Relaxed surfaces of Mn4Fe3Al (R-3m)

Miller indices refer to the conventional cell with roughly a = 8.3 Å, c = 5.1 Å. A slab's termination, or an adsorbate's site, needn't be the most stable one. Unless it was free, the lattice is the bulk crystal's, which may come from another functional.

A (10-11) slab (3 Al, 9 Fe and 12 Mn atoms, net moment 39.8 μB), relaxed in r2SCAN with the first 8 atoms held:
24
Lattice="5.0744 0 0 -1.6658 4.7932 0 0 0 24.7344" pbc="T T F"
Fe 0.833 1.171 11.322
Mn 3.37 1.171 11.322
Mn 0 3.568 11.322
Mn 2.537 3.568 11.322
Al 1.666 2.342 13.413
Fe 4.203 2.342 13.413
Fe 0.833 4.739 13.413
Mn 3.37 4.739 13.413
Mn 0.922 1.297 6.987
Mn 3.47 1.16 7.142
Mn -0.043 3.658 7.142
Fe 2.517 3.54 7.372
Fe 4.109 2.453 9.159
Fe 0.968 4.687 9.159
Al 0.073 0.103 9.251
Mn 1.602 2.253 9.254
Mn 3.305 1.159 15.388
Mn 0.01 3.502 15.388
Mn 0.783 1.101 15.525
Fe 2.528 3.555 15.681
Fe 4.103 2.412 17.377
Fe 0.932 4.667 17.377
Mn 1.585 2.228 17.743
Al 0.01 0.014 17.824

A (11-20) slab (3 Al, 9 Fe and 12 Mn atoms, net moment 41.3 μB), relaxed in r2SCAN with the first 8 atoms held:
24
Lattice="5.0744 0 0 -1.7428 4.847 0 0 0 24.6183" pbc="T T F"
Mn 0 0 11.275
Mn 2.537 0 11.275
Fe -0.871 2.423 11.275
Al 1.666 2.423 11.275
Fe 0.833 1.212 13.343
Mn 3.37 1.212 13.343
Mn -0.038 3.635 13.343
Fe 2.499 3.635 13.343
Mn 1.666 2.423 7.047
Al 0 0 7.075
Mn -0.871 2.423 7.124
Fe 2.537 0 7.366
Fe 0.93 1.168 9.132
Fe 2.402 3.679 9.132
Mn 3.423 1.28 9.246
Mn -0.091 3.567 9.246
Mn 1.666 2.423 15.276
Al 0 0 15.403
Mn -0.871 2.423 15.449
Fe 2.537 0 15.597
Fe 1.054 1.316 17.362
Fe 2.277 3.53 17.362
Mn 3.566 1.211 17.672
Mn -0.235 3.636 17.672

A (02-21) slab (4 Al, 12 Fe and 16 Mn atoms, net moment 54.7 μB), relaxed in r2SCAN with the first 16 atoms held:
32
Lattice="5.8816 0 0 0.0664 5.8812 0 0 0 24.5714" pbc="T T F"
Al 0 0 10.08
Mn 2.941 0 10.08
Mn 0.033 2.941 10.08
Mn 2.974 2.941 10.08
Mn 1.504 1.487 11.551
Fe 4.444 1.487 11.551
Fe 1.537 4.427 11.551
Fe 4.478 4.427 11.551
Mn 0.033 0.033 13.021
Mn 2.974 0.033 13.021
Mn 0.066 2.973 13.021
Al 3.007 2.973 13.021
Fe 1.537 1.52 14.491
Fe 4.478 1.52 14.491
Fe 1.57 4.46 14.491
Mn 4.511 4.46 14.491
Mn 2.907 0.016 7.08
Mn 0.049 2.906 7.08
Mn 5.932 5.866 7.064
Al 2.877 2.845 7.157
Fe 1.432 1.415 8.58
Fe 4.432 1.467 8.584
Fe 1.517 4.415 8.584
Mn 4.431 4.381 8.585
Mn 3.001 2.967 15.872
Al 0.075 0.074 16.015
Mn 2.98 0.103 15.968
Mn 0.137 2.979 15.968
Fe 4.437 1.682 17.412
Fe 1.732 4.418 17.412
Fe 4.407 4.357 17.413
Mn 1.629 1.611 17.629

A (01-12) slab (5 Al, 15 Fe and 20 Mn atoms, net moment 68.7 μB), relaxed in r2SCAN with the first 16 atoms held:
40
Lattice="5.0744 0 0 0 8.2707 0 0 0 25.1857" pbc="T T F"
Mn 1.666 0 10.775
Mn 4.203 0 10.775
Al 1.666 4.135 10.775
Fe 4.203 4.135 10.775
Fe 2.499 2.068 11.987
Mn 5.036 2.068 11.987
Fe 2.499 6.203 11.987
Mn 5.036 6.203 11.987
Fe 0.794 0 13.199
Al 3.332 0 13.199
Mn 0.794 4.135 13.199
Mn 3.332 4.135 13.199
Mn 1.627 2.068 14.41
Fe 4.164 2.068 14.41
Mn 1.627 6.203 14.41
Fe 4.164 6.203 14.41
Mn 1.43 1.935 7.149
Mn 1.43 6.335 7.149
Fe 3.919 1.865 7.196
Fe 3.919 6.406 7.196
Mn 2.478 4.135 8.141
Fe 2.662 0 8.283
Mn 5.001 4.135 8.339
Al 0.124 0 8.36
Fe 0.731 2.104 9.594
Mn 3.28 2.125 9.6
Mn 3.28 6.146 9.6
Fe 0.731 6.166 9.594
Mn 4.955 0 15.547
Mn 2.43 0 15.604
Fe 2.57 4.135 15.601
Al 0.03 4.135 15.663
Fe 0.777 1.903 16.909
Mn 3.359 2.075 16.881
Mn 3.359 6.195 16.881
Fe 0.777 6.368 16.909
Mn 1.716 4.135 17.939
Fe 4.635 0 18.047
Al 2.057 0 18.163
Mn 4.307 4.135 18.17
